Relaxed structures: Fm-3m KF(100) on Immm RbO(011)

8 cells of KF(100) on 6 of RbO(011), with [01-3] along [100]; the film is strained by +4.0% and −1.2% in the plane and −0.2% along its normal. The learned potential PET-MAD placed the film on the substrate, for up to three pairs of terminations. DFT then relaxed up to 6 Å on each side of the interface, with the rest of the substrate held and the rest of the film rigid, and the same atoms of each slab alone.

The interface (56 F, 56 K, 48 O and 48 Rb atoms), relaxed in r2SCAN+rVV10:
208
Lattice="-8.2801 0 0 2.07 -13.8101 0 0 0 48" pbc="T T F"
Rb -6.223 -12.182 6.787
Rb -2.083 -12.182 6.787
Rb -4.153 -7.579 6.787
Rb -0.013 -7.579 6.787
Rb -6.223 -2.975 6.787
Rb -2.083 -2.975 6.787
O -6.226 -9.355 7.343
O -2.086 -9.355 7.343
O -4.156 -4.752 7.343
O -0.016 -4.752 7.343
O -6.226 -0.148 7.343
O -2.086 -0.148 7.343
O -4.157 -12.97 8.491
O -0.017 -12.97 8.491
O -6.228 -8.367 8.491
O -2.087 -8.367 8.491
O -4.157 -3.763 8.491
O -0.017 -3.763 8.491
Rb -4.151 -10.162 9.032
Rb -0.012 -10.162 9.032
Rb -6.222 -5.559 9.032
Rb -2.082 -5.559 9.032
Rb -4.151 -0.956 9.032
Rb -0.012 -0.956 9.032
Rb -4.14 -12.904 11.354
Rb 0 -12.904 11.354
Rb -6.21 -8.301 11.354
Rb -2.07 -8.301 11.354
Rb -4.14 -3.698 11.354
Rb 0 -3.698 11.354
O -4.14 -10.106 11.891
O 0 -10.106 11.891
O -6.21 -5.503 11.891
O -2.07 -5.503 11.891
O -4.14 -0.9 11.891
O 0 -0.9 11.891
O -6.21 -13.73 13.047
O -2.07 -13.73 13.047
O -4.14 -9.127 13.047
O 0 -9.127 13.047
O -6.21 -4.524 13.047
O -2.07 -4.524 13.047
Rb -6.21 -10.932 13.583
Rb -2.07 -10.932 13.583
Rb -4.14 -6.329 13.583
Rb 0 -6.329 13.583
Rb -6.21 -1.726 13.583
Rb -2.07 -1.726 13.583
Rb -6.21 -13.661 15.895
Rb -2.07 -13.661 15.895
Rb -4.14 -9.058 15.895
Rb 0 -9.058 15.895
Rb -6.21 -4.454 15.895
Rb -2.07 -4.454 15.895
O -6.21 -10.863 16.431
O -2.07 -10.863 16.431
O -4.14 -6.26 16.431
O 0 -6.26 16.431
O -6.21 -1.656 16.431
O -2.07 -1.656 16.431
O -6.21 -9.884 17.588
O -2.07 -9.884 17.588
O -4.14 -5.28 17.588
O 0 -5.28 17.588
O -6.21 -0.677 17.588
O -2.07 -0.677 17.588
Rb -4.141 -11.689 18.123
Rb 0.001 -11.684 18.135
Rb -6.209 -7.085 18.13
Rb -2.069 -7.073 18.139
Rb -4.139 -2.475 18.134
Rb 0.002 -2.482 18.136
Rb -6.2 -9.817 20.45
Rb -2.071 -9.811 20.436
Rb -4.155 -5.201 20.458
Rb 0.032 -5.209 20.472
Rb -6.209 -0.604 20.454
Rb -2.042 -0.606 20.454
O -4.133 -11.621 20.955
O 0.007 -11.623 21.005
O -6.187 -7.025 20.969
O -2.074 -6.997 21.002
O -4.138 -2.398 20.998
O 0.032 -2.422 21.006
O -4.131 -10.629 22.09
O -6.215 -6.074 22.141
O -4.108 -1.393 22.123
O -0.003 -10.65 22.157
O -2.055 -6.025 22.155
O -0.002 -1.455 22.165
Rb -2.094 -12.417 22.617
Rb -0.026 -7.876 22.595
Rb -2.088 -3.25 22.596
Rb -6.225 -12.423 22.654
Rb -4.144 -7.794 22.662
Rb -6.201 -3.16 22.712
K -1.552 -5.91 25.119
K 0.245 -10.992 25.18
K -3.367 -0.844 25.162
F 1.173 -13.562 25.265
K -3.085 -9.53 25.318
F -0.646 -8.454 25.283
F -7.375 -4.925 25.324
F -2.454 -3.358 25.329
K -0.021 -2.32 25.264
F -2.173 -12.05 25.36
F -5.57 -10.22 25.376
K -6.456 -7.544 25.363
F -3.977 -6.898 25.362
K -4.859 -4.338 25.434
F -5.812 -1.699 25.355
K -4.605 -12.861 25.45
K 1.139 -13.648 27.912
F 0.256 -11.065 27.899
F -3.082 -9.426 27.919
K -0.645 -8.491 27.92
F -6.464 -7.608 27.927
F -1.546 -5.92 27.884
K -7.404 -5.012 27.93
K -2.429 -3.341 27.941
F -0.004 -2.41 27.908
F -3.35 -0.775 27.878
F -4.644 -12.839 27.961
K -2.154 -12.002 27.959
K -5.573 -10.224 27.951
K -3.964 -6.835 27.96
F -4.894 -4.24 27.96
K -5.799 -1.64 27.951
F 1.174 -13.69 30.564
K -4.648 -12.827 30.564
F -2.19 -11.964 30.564
K 0.269 -11.101 30.564
F -5.553 -10.238 30.564
K -3.095 -9.374 30.564
F -0.637 -8.511 30.564
K -6.459 -7.648 30.564
F -4.001 -6.785 30.564
K -1.543 -5.922 30.564
F -7.365 -5.059 30.564
K -4.906 -4.196 30.564
F -2.448 -3.333 30.564
K 0.01 -2.469 30.564
F -5.812 -1.606 30.564
K -3.354 -0.743 30.564
K 1.174 -13.69 33.197
F -4.648 -12.827 33.197
K -2.19 -11.964 33.197
F 0.269 -11.101 33.197
K -5.553 -10.238 33.197
F -3.095 -9.374 33.197
K -0.637 -8.511 33.197
F -6.459 -7.648 33.197
K -4.001 -6.785 33.197
F -1.543 -5.922 33.197
K -7.365 -5.059 33.197
F -4.906 -4.196 33.197
K -2.448 -3.333 33.197
F 0.01 -2.469 33.197
K -5.812 -1.606 33.197
F -3.354 -0.743 33.197
F 1.174 -13.69 35.83
K -4.648 -12.827 35.83
F -2.19 -11.964 35.83
K 0.269 -11.101 35.83
F -5.553 -10.238 35.83
K -3.095 -9.374 35.83
F -0.637 -8.511 35.83
K -6.459 -7.648 35.83
F -4.001 -6.785 35.83
K -1.543 -5.922 35.83
F -7.365 -5.059 35.83
K -4.906 -4.196 35.83
F -2.448 -3.333 35.83
K 0.01 -2.469 35.83
F -5.812 -1.606 35.83
K -3.354 -0.743 35.83
K 1.183 -13.682 38.466
F -4.644 -12.823 38.477
K -2.181 -11.956 38.466
F 0.272 -11.097 38.477
K -5.545 -10.23 38.466
F -3.092 -9.371 38.477
K -0.629 -8.504 38.466
F -6.455 -7.644 38.477
K -3.992 -6.777 38.466
F -1.539 -5.918 38.477
K -7.356 -5.051 38.466
F -4.903 -4.192 38.477
K -2.44 -3.325 38.466
F 0.013 -2.466 38.477
K -5.804 -1.599 38.466
F -3.35 -0.739 38.477
F 1.173 -13.693 41.079
K -4.649 -12.827 41.101
F -2.191 -11.966 41.079
K 0.268 -11.101 41.101
F -5.554 -10.24 41.079
K -3.096 -9.374 41.101
F -0.638 -8.514 41.079
K -6.46 -7.648 41.101
F -4.002 -6.788 41.079
K -1.544 -5.922 41.101
F -7.365 -5.061 41.079
K -4.907 -4.196 41.101
F -2.449 -3.335 41.079
K 0.009 -2.47 41.101
F -5.813 -1.609 41.079
K -3.355 -0.743 41.101

The strained slab of Fm-3m KF(100) alone (56 F and 56 K atoms), relaxed in r2SCAN+rVV10:
112
Lattice="-8.2801 0 0 2.07 -13.8101 0 0 0 30.24" pbc="T T F"
F 1.183 -13.697 7.235
K -4.639 -12.834 7.216
F -2.181 -11.971 7.235
K 0.277 -11.108 7.216
F -5.545 -10.245 7.235
K -3.087 -9.382 7.216
F -0.629 -8.519 7.235
K -6.451 -7.655 7.216
F -3.993 -6.793 7.235
K -1.534 -5.929 7.216
F -7.356 -5.066 7.235
K -4.898 -4.203 7.216
F -2.44 -3.34 7.235
K 0.018 -2.477 7.216
F -5.804 -1.614 7.235
K -3.345 -0.75 7.216
F -4.64 -12.834 9.846
F 0.277 -11.107 9.846
F -3.087 -9.381 9.846
F -6.451 -7.655 9.846
F -1.535 -5.929 9.846
F -4.898 -4.202 9.846
F 0.018 -2.476 9.846
F -3.346 -0.75 9.846
K 1.183 -13.697 9.854
K -2.181 -11.971 9.854
K -5.545 -10.245 9.854
K -0.628 -8.518 9.854
K -3.992 -6.792 9.854
K -7.356 -5.066 9.854
K -2.44 -3.34 9.854
K -5.803 -1.613 9.854
F 1.183 -13.697 12.487
K -4.639 -12.834 12.487
F -2.18 -11.971 12.487
K 0.278 -11.108 12.487
F -5.544 -10.245 12.487
K -3.086 -9.382 12.487
F -0.628 -8.518 12.487
K -6.45 -7.655 12.487
F -3.992 -6.792 12.487
K -1.534 -5.929 12.487
F -7.356 -5.066 12.487
K -4.897 -4.203 12.487
F -2.439 -3.34 12.487
K 0.019 -2.477 12.487
F -5.803 -1.613 12.487
K -3.345 -0.75 12.487
K 1.183 -13.697 15.12
F -4.639 -12.834 15.12
K -2.18 -11.971 15.12
F 0.278 -11.108 15.12
K -5.544 -10.245 15.12
F -3.086 -9.382 15.12
K -0.628 -8.518 15.12
F -6.45 -7.655 15.12
K -3.992 -6.792 15.12
F -1.534 -5.929 15.12
K -7.356 -5.066 15.12
F -4.897 -4.203 15.12
K -2.439 -3.34 15.12
F 0.019 -2.477 15.12
K -5.803 -1.613 15.12
F -3.345 -0.75 15.12
F 1.183 -13.697 17.753
K -4.639 -12.834 17.753
F -2.18 -11.971 17.753
K 0.278 -11.108 17.753
F -5.544 -10.245 17.753
K -3.086 -9.382 17.753
F -0.628 -8.518 17.753
K -6.45 -7.655 17.753
F -3.992 -6.792 17.753
K -1.534 -5.929 17.753
F -7.356 -5.066 17.753
K -4.897 -4.203 17.753
F -2.439 -3.34 17.753
K 0.019 -2.477 17.753
F -5.803 -1.613 17.753
K -3.345 -0.75 17.753
K 1.192 -13.69 20.389
F -4.635 -12.83 20.4
K -2.172 -11.963 20.389
F 0.281 -11.104 20.4
K -5.536 -10.237 20.389
F -3.083 -9.378 20.4
K -0.619 -8.511 20.389
F -6.446 -7.652 20.4
K -3.983 -6.785 20.389
F -1.53 -5.925 20.4
K -7.347 -5.058 20.389
F -4.894 -4.199 20.4
K -2.431 -3.332 20.389
F 0.023 -2.473 20.4
K -5.795 -1.606 20.389
F -3.341 -0.747 20.4
F 1.182 -13.7 23.002
K -4.64 -12.834 23.024
F -2.181 -11.974 23.002
K 0.277 -11.108 23.024
F -5.545 -10.247 23.002
K -3.087 -9.382 23.024
F -0.629 -8.521 23.002
K -6.451 -7.656 23.024
F -3.993 -6.795 23.002
K -1.535 -5.929 23.024
F -7.356 -5.069 23.002
K -4.898 -4.203 23.024
F -2.44 -3.342 23.002
K 0.018 -2.477 23.024
F -5.804 -1.616 23.002
K -3.346 -0.751 23.024
